Relaxed crystal structures

AgCo(SeO4)2 (C2/m), relaxed in r2SCAN+U:
{"group": "C2/m", "cell": {"a": 8.235, "b": 5.525, "c": 7.002, "beta": 92.13}, "sites": [["Ag", "2a", 0, 0, 0], ["Co", "2c", 0, 0, 0.5], ["Se", "4i", 0.3514, 0, 0.2698], ["O", "4i", 0.2392, 0, 0.4572], ["O", "4i", 0.2542, 0, 0.0595], ["O", "8j", 0.0306, 0.2556, 0.7232]]}

AgCo5O8 (I-4m2), relaxed in r2SCAN+U:
{"group": "I-4m2", "cell": {"a": 5.923, "c": 7.841}, "sites": [["Ag", "2a", 0, 0, 0], ["Co", "2c", 0, 0.5, 0.25], ["Co", "8i", 0.2501, 0, 0.3747], ["O", "8i", 0.2147, 0, 0.6175], ["O", "8i", 0.3014, 0, 0.1342]]}

AgCo(SeO3)2 (P21/c), relaxed in r2SCAN+U:
{"group": "P2_1/n", "cell": {"a": 5.12, "b": 5.948, "c": 8.262, "beta": 93.83}, "sites": [["Ag", "2b", 0.5, 0, 0], ["Co", "2c", 0, 0.5, 0], ["Se", "4e", 0.9769, 0.0303, 0.2676], ["O", "4e", 0.2956, 0.1038, 0.2922], ["O", "4e", 0.872, 0.1878, 0.0998], ["O", "4e", 0.8379, 0.1774, 0.4243]]}

AgCo(SeO3)2 (R3), relaxed in r2SCAN+U:
{"group": "R3", "cell": {"a": 5.17, "c": 16.846}, "sites": [["Ag", "3a", 0, 0, 0], ["Co", "3a", 0, 0, 0.4517], ["Se", "3a", 0, 0, 0.7684], ["Se", "3a", 0, 0, 0.2265], ["O", "9b", 0.4316, 0.4284, 0.0511], ["O", "9b", 0.5895, 0.5903, 0.8522]]}

MgCd(SeO3)2 (R3), no spin, relaxed in r2SCAN+U:
{"group": "R3", "cell": {"a": 5.204, "c": 16.365}, "sites": [["Cd", "3a", 0, 0, 0], ["Mg", "3a", 0, 0, 0.4924], ["Se", "3a", 0, 0, 0.7885], ["Se", "3a", 0, 0, 0.2763], ["O", "9b", 0.3829, 0.3648, 0.0773], ["O", "9b", 0.6242, 0.6452, 0.9003]]}

AgCo(SeO3)2 (P21/c), relaxed in HSE06:
{"group": "P2_1/n", "cell": {"a": 5.212, "b": 5.923, "c": 8.739, "beta": 92.7}, "sites": [["Ag", "2b", 0.5, 0, 0], ["Co", "2c", 0, 0.5, 0], ["Se", "4e", 0.9865, 0.0494, 0.2834], ["O", "4e", 0.2861, 0.1417, 0.3435], ["O", "4e", 0.9211, 0.2229, 0.1356], ["O", "4e", 0.8112, 0.1716, 0.4248]]}

AgCo(SeO3)2 (P21/c), relaxed in r2SCAN+U:
{"group": "P2_1/c", "cell": {"a": 5.135, "b": 5.935, "c": 9.443, "beta": 119.15}, "sites": [["Ag", "2a", 0, 0, 0], ["Co", "2d", 0.5, 0, 0.5], ["Se", "4e", 0.2114, 0.0309, 0.7332], ["O", "4e", 0.0833, 0.678, 0.9234], ["O", "4e", 0.2746, 0.1891, 0.9004], ["O", "4e", 0.4948, 0.6027, 0.7915]]}
